Relaxed structures from a DFT study of Bi on As's site at the Ga core of the 90° Shockley partial in GaAs (F-43m)

They can include metastable forms and reference structures, such as a clean host or a free molecule. Learned potentials proposed many of the starting structures, and made any amorphous part.

The defect in the dipole's cell (As287BiGa288), relaxed in r2SCAN:
576
Lattice="19.6274 -19.6999 0.0151 21.968 19.6999 -0.0305 0 0 16.0337" pbc="T T T"
As 20.43 -16.823 0.01
Ga 22.723 -15.996 0.009
As 15.681 -13.528 0.01
As 22.623 -13.54 0.007
Ga 18.004 -12.708 0.011
As 10.989 -10.247 0.02
As 17.972 -10.248 0.008
Ga 20.291 -9.434 0.006
As 20.326 -6.976 0.006
As 27.2 -6.994 0
Ga 22.643 -6.155 0.002
Ga 29.503 -6.203 0.019
Ga 8.603 -6.11 0.015
Ga 15.707 -6.139 0
As 8.508 -3.654 0.016
As 22.765 -3.695 0
As 29.56 -3.745 0.012
Ga 3.812 -2.859 0.013
Ga 18.193 -2.872 -0.001
Ga 25.085 -2.869 -0.007
As 18.535 -0.429 -0.001
Ga 1.104 0.419 0.021
As 35.444 2.831 0.004
As 21.142 2.86 -0.006
Ga 16.638 3.747 -0.002
Ga 37.757 3.715 -0.012
As 30.605 6.108 0.03
As 16.707 6.184 0.004
Ga 19.003 6.987 -0.008
Ga 25.918 6.974 0.005
Ga 32.942 6.964 -0.001
As 12.127 9.408 -0.012
Ga 14.421 10.203 0.026
Ga 28.313 10.265 -0.01
As 28.256 12.731 -0.007
Ga 16.683 13.466 -0.014
Ga 23.587 13.547 -0.018
As 23.473 16.003 -0.023
Ga 18.844 16.806 -0.02
As 3.446 -0.411 0.077
Ga 7.911 0.402 0.055
Ga 30.587 3.623 0.085
As 14.4 12.643 0.068
Ga 31.869 -3.016 0.215
Ga 13.888 0.616 0.268
As 32.427 -0.626 0.724
Ga 11.644 0.608 1.302
As 34.72 -0.614 1.742
Ga 12.182 -6.048 1.943
As 12.243 -3.567 1.852
As 28.79 -0.476 1.949
Ga 24.33 0.418 1.932
As 10.969 2.93 1.894
Ga 8.703 7.007 1.944
As 16.982 -16.812 2.011
Ga 19.287 -15.982 2.015
As 19.171 -13.531 2.012
As 26.045 -13.508 1.988
Ga 14.474 -12.74 2.016
Ga 21.478 -12.715 2.009
As 14.471 -10.258 2.009
As 21.44 -10.261 2.007
As 28.302 -10.262 1.988
Ga 30.609 -9.511 2.001
Ga 9.827 -9.384 2.03
Ga 16.805 -9.431 2.014
Ga 23.741 -9.436 2.006
As 30.603 -7.083 2.008
As 16.843 -6.964 2.019
As 23.769 -6.984 2.005
As 9.834 -6.893 2.017
Ga 19.18 -6.153 2.011
Ga 26.074 -6.179 2.001
As 19.308 -3.694 2.016
As 26.167 -3.722 1.998
As 5.04 -3.643 2.026
Ga 35.103 -3.033 2.008
Ga 21.644 -2.861 2.001
Ga 28.469 -2.934 2.013
Ga 14.684 -2.813 1.978
As 21.974 -0.414 1.984
Ga 17.494 0.395 2.03
Ga 39.27 0.436 1.971
As 17.698 2.847 2.003
As 4.237 2.872 1.998
As 24.639 2.863 1.987
Ga 34.155 3.579 2.008
Ga 19.996 3.662 2.003
Ga 27.009 3.666 1.997
Ga 6.492 3.752 1.959
Ga 13.211 3.818 1.968
As 20.094 6.106 2.002
As 27.095 6.137 2
As 34.103 6.079 1.995
As 13.269 6.237 2.001
Ga 22.431 6.798 2.002
Ga 15.572 6.983 2.01
Ga 29.443 6.95 2.041
As 15.576 9.419 2.025
Bi 22.477 9.445 2.001
As 29.475 9.437 2.015
Ga 17.864 10.246 2.007
Ga 24.969 10.335 2.001
As 17.824 12.692 2.006
As 24.794 12.776 1.995
Ga 20.106 13.528 1.996
Ga 27.105 13.605 2.001
As 20.001 15.983 1.983
Ga 22.283 16.819 1.98
As 21.955 19.276 1.985
Ga 32.887 -6.304 2.115
Ga 7.359 -2.776 2.063
As 15.206 -0.406 2.059
Ga 4.65 0.425 2.065
As 31.709 2.774 2.138
As 32.852 -3.872 2.239
As 7.037 -0.327 2.202
Ga 31.033 0.399 2.454
As 11.755 -0.36 3.633
Ga 11.196 -2.748 3.914
As 38.071 -0.423 3.913
Ga 27.646 0.404 3.903
Ga 35.689 0.42 3.879
Ga 9.858 3.8 3.923
As 9.845 6.231 3.941
As 20.439 -16.821 4.017
Ga 22.732 -15.995 4.02
As 15.678 -13.539 4.015
As 22.619 -13.545 4.014
Ga 18.001 -12.716 4.014
Ga 24.91 -12.724 4.007
As 10.99 -10.257 4.027
As 17.974 -10.258 4.013
As 24.864 -10.278 4.007
Ga 27.158 -9.482 3.997
Ga 13.311 -9.383 4.005
Ga 20.292 -9.442 4.011
As 20.329 -6.985 4.01
As 27.158 -7.049 4.005
As 13.328 -6.895 3.983
Ga 29.465 -6.336 4.011
Ga 22.642 -6.157 4.007
Ga 15.685 -6.108 4.021
Ga 8.682 -5.994 4.029
As 29.459 -3.92 4.001
As 36.233 -3.765 4.032
As 22.761 -3.702 4.003
As 15.781 -3.643 4.03
As 8.706 -3.487 4.032
Ga 3.786 -2.872 4.018
Ga 18.163 -2.852 4.018
Ga 25.075 -2.882 3.998
As 3.442 -0.418 4.017
As 25.349 -0.429 3.974
Ga 1.125 0.424 3.994
Ga 14.054 0.394 4.047
Ga 20.874 0.413 4.024
As 28.15 2.828 4.025
As 14.282 2.868 3.957
As 21.155 2.861 4.004
As 35.415 2.862 3.996
As 7.573 3 3.99
Ga 16.576 3.68 4.002
Ga 23.498 3.667 4.015
Ga 37.754 3.703 3.978
As 16.677 6.136 4.013
As 23.612 6.118 4.025
Ga 12.135 7.014 4.003
Ga 18.979 6.957 4.012
Ga 25.933 6.985 3.999
Ga 32.944 6.95 4.009
As 12.122 9.442 4.009
As 18.962 9.414 4.033
As 26.023 9.46 4.028
Ga 14.43 10.193 4.038
Ga 28.341 10.305 4.03
As 21.253 12.753 4.027
As 28.317 12.792 4
Ga 16.683 13.484 4.022
Ga 23.576 13.535 4.001
As 23.456 15.99 3.987
Ga 18.846 16.826 3.98
As 18.525 -0.411 4.075
Ga 30.57 3.614 4.132
As 30.6 6.101 4.073
As 14.418 12.623 4.079
Ga 31.668 -3.044 4.242
Ga 21.217 10.315 4.153
Ga 8.071 0.612 4.29
As 31.153 -0.639 4.77
Ga 10.309 0.598 5.327
As 28.851 -0.624 5.762
As 34.774 -0.476 5.927
Ga 39.247 0.424 5.928
As 10.938 2.921 5.905
As 16.959 -16.821 6.015
Ga 19.272 -15.995 6.02
As 19.161 -13.54 6.021
As 26.043 -13.505 6.025
Ga 14.511 -12.697 6.019
Ga 21.47 -12.724 6.02
As 21.432 -10.269 6.017
As 28.305 -10.264 6.001
As 14.49 -10.231 6.006
Ga 30.604 -9.486 6.029
Ga 9.838 -9.388 6.037
Ga 16.821 -9.422 6.015
Ga 23.732 -9.447 6.009
As 30.6 -7.056 6.038
As 16.858 -6.963 6.01
As 23.755 -6.997 6.012
As 9.836 -6.897 6.03
Ga 19.191 -6.153 6.013
Ga 26.059 -6.208 6.01
Ga 12.181 -6.048 6.008
As 26.127 -3.762 6.011
As 5 -3.697 6.014
As 19.319 -3.699 6.009
As 12.233 -3.562 6.006
Ga 28.424 -3.029 5.985
Ga 21.654 -2.869 6.01
Ga 35.075 -2.94 6.018
Ga 7.308 -2.809 6.013
As 21.99 -0.424 6.019
Ga 24.311 0.418 6.005
As 4.233 2.877 6.013
As 17.695 2.863 6.011
As 24.632 2.857 6.023
Ga 13.229 3.71 5.971
Ga 20.013 3.681 6.003
Ga 26.981 3.696 6.004
Ga 34.234 3.696 6.037
Ga 6.498 3.755 6.019
As 20.12 6.142 6.012
As 13.252 6.159 5.991
As 27.082 6.159 6.015
As 34.157 6.157 6.011
Ga 8.708 6.998 5.962
Ga 15.548 6.955 6.019
Ga 22.429 6.971 6.005
As 15.543 9.398 6.05
As 29.485 9.451 6.038
Ga 17.827 10.221 6.031
Ga 24.786 10.265 6.005
As 17.832 12.671 6.015
As 24.754 12.721 6.002
Ga 20.1 13.565 6.021
Ga 27.072 13.55 5.996
As 19.995 16.014 5.999
Ga 22.286 16.831 5.99
As 21.973 19.29 5.964
Ga 32.894 -6.291 6.092
Ga 14.644 -2.78 6.056
As 6.749 -0.4 6.093
Ga 4.469 0.415 6.055
Ga 17.326 0.417 6.071
Ga 29.427 6.974 6.051
As 22.468 9.434 6.05
As 32.865 -3.857 6.172
As 14.933 -0.331 6.197
As 31.909 2.827 6.151
Ga 32.548 0.445 6.459
As 10.198 -0.388 7.636
Ga 10.817 -2.774 7.912
As 25.513 -0.434 7.944
Ga 27.902 0.415 7.899
Ga 35.924 0.399 7.883
Ga 9.871 3.768 7.925
As 20.43 -16.823 8.027
Ga 22.722 -15.997 8.026
As 15.682 -13.527 8.026
As 22.623 -13.54 8.024
Ga 18.004 -12.707 8.028
Ga 24.905 -12.682 8.016
As 10.994 -10.248 8.043
As 17.973 -10.248 8.024
As 24.875 -10.239 8.015
Ga 13.325 -9.411 8.017
Ga 20.293 -9.435 8.022
Ga 27.178 -9.443 8.003
As 20.327 -6.977 8.023
As 27.2 -6.996 8.015
As 13.36 -6.94 7.991
Ga 22.643 -6.156 8.019
Ga 29.501 -6.204 8.035
Ga 8.599 -6.113 8.034
Ga 15.709 -6.137 8.018
As 36.222 -3.789 8.007
As 8.505 -3.658 8.033
As 15.835 -3.682 8.012
As 22.766 -3.697 8.018
As 29.56 -3.746 8.028
Ga 3.809 -2.864 8.031
Ga 18.194 -2.868 8.017
Ga 25.086 -2.874 8.013
As 18.536 -0.424 8.017
As 38.22 -0.423 7.968
Ga 1.103 0.418 8.038
Ga 20.856 0.419 8.001
As 35.444 2.833 8.02
As 7.628 2.877 7.999
As 21.143 2.868 8.013
As 28.19 2.855 7.985
As 14.359 2.999 8.007
Ga 16.641 3.749 8.016
Ga 23.475 3.702 8.011
Ga 37.757 3.716 8.004
As 30.606 6.106 8.05
As 9.837 6.201 7.962
As 16.708 6.185 8.023
As 23.584 6.159 8.013
Ga 12.134 6.976 7.993
Ga 19 6.993 8.017
Ga 25.913 6.977 8.018
Ga 32.943 6.963 8.017
As 12.117 9.407 8.008
As 19.015 9.44 8.021
As 25.951 9.438 8.014
Ga 21.315 10.266 8.034
Ga 28.278 10.264 8.028
As 21.274 12.725 8.009
As 28.249 12.727 8.011
Ga 16.679 13.468 8.01
Ga 23.578 13.546 8.006
As 23.47 16.002 7.995
Ga 18.839 16.816 8.004
As 3.444 -0.415 8.094
Ga 7.907 0.397 8.074
Ga 30.59 3.621 8.103
Ga 14.408 10.205 8.051
As 14.396 12.645 8.087
Ga 31.868 -3.015 8.231
Ga 13.889 0.616 8.285
As 32.426 -0.625 8.739
Ga 11.645 0.607 9.318
As 34.718 -0.611 9.758
As 12.244 -3.566 9.868
Ga 24.33 0.421 9.948
As 10.969 2.928 9.911
As 16.982 -16.807 10.028
Ga 19.288 -15.981 10.032
As 19.172 -13.53 10.029
As 26.043 -13.509 10.004
Ga 14.476 -12.74 10.033
Ga 21.478 -12.715 10.026
As 14.477 -10.258 10.026
As 21.441 -10.261 10.024
As 28.295 -10.263 10.005
Ga 30.599 -9.511 10.018
Ga 9.823 -9.384 10.046
Ga 16.809 -9.43 10.031
Ga 23.742 -9.436 10.023
As 30.599 -7.083 10.025
As 16.845 -6.963 10.036
As 23.77 -6.985 10.022
As 9.833 -6.893 10.033
Ga 19.181 -6.152 10.028
Ga 26.075 -6.183 10.018
Ga 12.183 -6.047 9.96
As 5.024 -3.668 10.043
As 19.309 -3.692 10.033
As 26.17 -3.728 10.015
Ga 35.098 -3.031 10.025
Ga 21.646 -2.86 10.018
Ga 28.47 -2.936 10.03
Ga 14.688 -2.808 9.995
As 28.793 -0.478 9.966
As 21.975 -0.412 10
Ga 17.503 0.41 10.047
Ga 39.27 0.442 9.988
As 4.236 2.87 10.015
As 17.717 2.868 10.02
As 24.64 2.869 10.004
Ga 34.156 3.58 10.025
Ga 20.02 3.697 10.02
Ga 27.011 3.67 10.014
Ga 6.49 3.75 9.976
Ga 13.211 3.818 9.985
As 27.09 6.14 10.017
As 34.105 6.079 10.012
As 13.267 6.236 10.018
As 20.127 6.153 10.019
Ga 8.7 7.006 9.961
Ga 15.57 6.984 10.027
Ga 22.436 6.983 10.019
As 15.571 9.42 10.042
As 22.475 9.442 10.017
As 29.469 9.434 10.031
Ga 17.86 10.241 10.024
Ga 24.789 10.273 10.017
As 17.826 12.69 10.023
As 24.76 12.734 10.012
Ga 20.11 13.53 10.012
Ga 27.079 13.571 10.018
As 19.998 15.985 10
Ga 22.28 16.82 9.997
As 21.953 19.277 10.002
Ga 32.882 -6.301 10.131
Ga 7.346 -2.791 10.08
As 15.213 -0.399 10.076
Ga 4.646 0.422 10.081
Ga 29.439 6.947 10.058
As 7.029 -0.339 10.219
As 31.712 2.772 10.155
As 32.849 -3.869 10.256
Ga 31.035 0.398 10.471
As 11.757 -0.361 11.648
Ga 11.194 -2.749 11.929
As 38.068 -0.416 11.928
Ga 27.647 0.403 11.919
Ga 35.686 0.423 11.895
Ga 9.856 3.798 11.939
As 20.439 -16.822 12.034
Ga 22.731 -15.995 12.037
As 15.678 -13.539 12.032
As 22.618 -13.545 12.031
Ga 18.002 -12.716 12.031
Ga 24.909 -12.725 12.024
As 10.995 -10.258 12.038
As 17.975 -10.258 12.03
As 24.862 -10.279 12.025
Ga 27.156 -9.483 12.016
Ga 13.315 -9.383 12.019
Ga 20.294 -9.442 12.028
As 27.157 -7.05 12.023
As 20.33 -6.985 12.027
As 13.329 -6.895 11.999
Ga 29.464 -6.337 12.029
Ga 22.642 -6.158 12.023
Ga 15.686 -6.107 12.037
Ga 8.677 -5.998 12.044
As 29.459 -3.921 12.019
As 36.231 -3.763 12.046
As 22.762 -3.703 12.018
As 15.782 -3.641 12.046
As 8.702 -3.491 12.047
Ga 3.783 -2.876 12.035
Ga 25.077 -2.886 12.012
Ga 18.164 -2.849 12.034
As 3.441 -0.422 12.034
As 25.352 -0.435 11.984
Ga 1.125 0.424 12.011
Ga 20.875 0.418 12.038
As 28.153 2.827 12.039
As 14.285 2.869 11.972
As 21.156 2.869 12.019
As 35.415 2.864 12.013
As 7.572 2.996 12.005
Ga 16.58 3.682 12.018
Ga 23.489 3.698 12.011
Ga 37.754 3.704 11.996
As 16.678 6.138 12.028
As 9.843 6.229 11.957
As 23.598 6.161 12.018
Ga 32.945 6.949 12.024
Ga 12.132 7.014 12.019
Ga 18.977 6.963 12.02
Ga 25.927 6.989 12.019
As 12.113 9.441 12.023
As 19.003 9.416 12.021
As 25.974 9.459 12.018
Ga 14.417 10.194 12.046
Ga 21.303 10.252 11.997
Ga 28.307 10.304 12.025
As 21.265 12.711 12.014
As 28.31 12.788 12.015
Ga 16.679 13.486 12.033
Ga 23.567 13.535 12.011
As 23.453 15.989 12.003
Ga 18.841 16.836 11.989
As 18.526 -0.407 12.091
Ga 14.055 0.395 12.063
Ga 30.573 3.613 12.148
As 30.601 6.099 12.088
As 14.414 12.624 12.093
Ga 31.667 -3.043 12.261
Ga 8.069 0.607 12.304
As 31.153 -0.639 12.788
Ga 10.308 0.598 13.341
As 28.851 -0.624 13.779
As 34.774 -0.476 13.944
Ga 39.247 0.424 13.945
As 10.938 2.921 13.92
As 16.959 -16.821 14.033
Ga 19.272 -15.995 14.037
As 19.162 -13.54 14.039
As 26.043 -13.505 14.041
Ga 14.511 -12.697 14.036
Ga 21.47 -12.724 14.037
As 21.432 -10.269 14.035
As 28.305 -10.264 14.019
As 14.49 -10.231 14.022
Ga 30.604 -9.486 14.047
Ga 9.838 -9.388 14.04
Ga 16.821 -9.422 14.032
Ga 23.732 -9.447 14.027
As 16.858 -6.963 14.026
As 23.755 -6.997 14.03
As 9.835 -6.897 14.044
Ga 19.191 -6.153 14.029
Ga 26.059 -6.208 14.028
Ga 12.181 -6.048 14.023
As 26.127 -3.762 14.028
As 5 -3.697 14.031
As 19.319 -3.699 14.024
As 12.233 -3.562 14.021
Ga 28.424 -3.029 14.003
Ga 21.654 -2.869 14.024
Ga 35.075 -2.941 14.034
Ga 7.308 -2.809 14.031
As 21.99 -0.424 14.032
Ga 24.311 0.418 14.007
As 4.233 2.877 14.029
As 17.695 2.863 14.027
As 24.632 2.857 14.01
Ga 13.228 3.71 13.985
Ga 20.013 3.681 14.021
Ga 26.981 3.696 14.016
Ga 6.498 3.755 14.034
As 20.12 6.142 14.022
As 13.252 6.159 14.006
As 27.081 6.159 14.029
As 34.157 6.157 14.028
Ga 8.708 6.997 13.979
Ga 15.548 6.955 14.032
Ga 22.429 6.971 14.021
As 15.544 9.398 14.044
As 22.468 9.435 13.979
As 29.485 9.451 14.024
Ga 17.828 10.221 14.01
Ga 24.786 10.265 14.02
As 17.832 12.67 14.021
As 24.753 12.721 14.012
Ga 27.072 13.55 14.014
Ga 20.099 13.566 13.998
As 19.995 16.015 13.995
Ga 22.286 16.831 14.005
As 21.973 19.291 13.981
As 30.6 -7.056 14.056
Ga 32.894 -6.292 14.109
Ga 14.644 -2.78 14.072
As 6.749 -0.4 14.111
Ga 4.469 0.415 14.071
Ga 17.326 0.417 14.088
Ga 34.234 3.696 14.055
Ga 29.426 6.974 14.063
As 32.865 -3.857 14.19
As 14.933 -0.331 14.213
As 31.909 2.827 14.169
Ga 32.549 0.445 14.477
As 10.2 -0.386 15.652
Ga 10.819 -2.772 15.928
Ga 27.899 0.416 15.914
Ga 35.926 0.396 15.9
Ga 9.873 3.769 15.941
Ga 21.232 10.332 15.88
Ga 24.906 -12.682 16.033
As 24.877 -10.238 16.033
Ga 13.321 -9.412 16.031
Ga 27.18 -9.442 16.022
As 13.359 -6.94 16.007
As 36.224 -3.792 16.021
As 15.833 -3.684 16.028
As 25.509 -0.429 15.954
As 38.222 -0.43 15.983
Ga 20.855 0.414 16.015
As 7.629 2.881 16.014
As 28.187 2.856 15.999
As 14.356 2.999 16.022
Ga 23.484 3.67 16.007
As 23.598 6.114 16.006
As 9.84 6.203 15.978
Ga 12.136 6.977 16.009
As 18.977 9.439 16.009
As 26 9.439 16.005
As 21.262 12.769 15.995
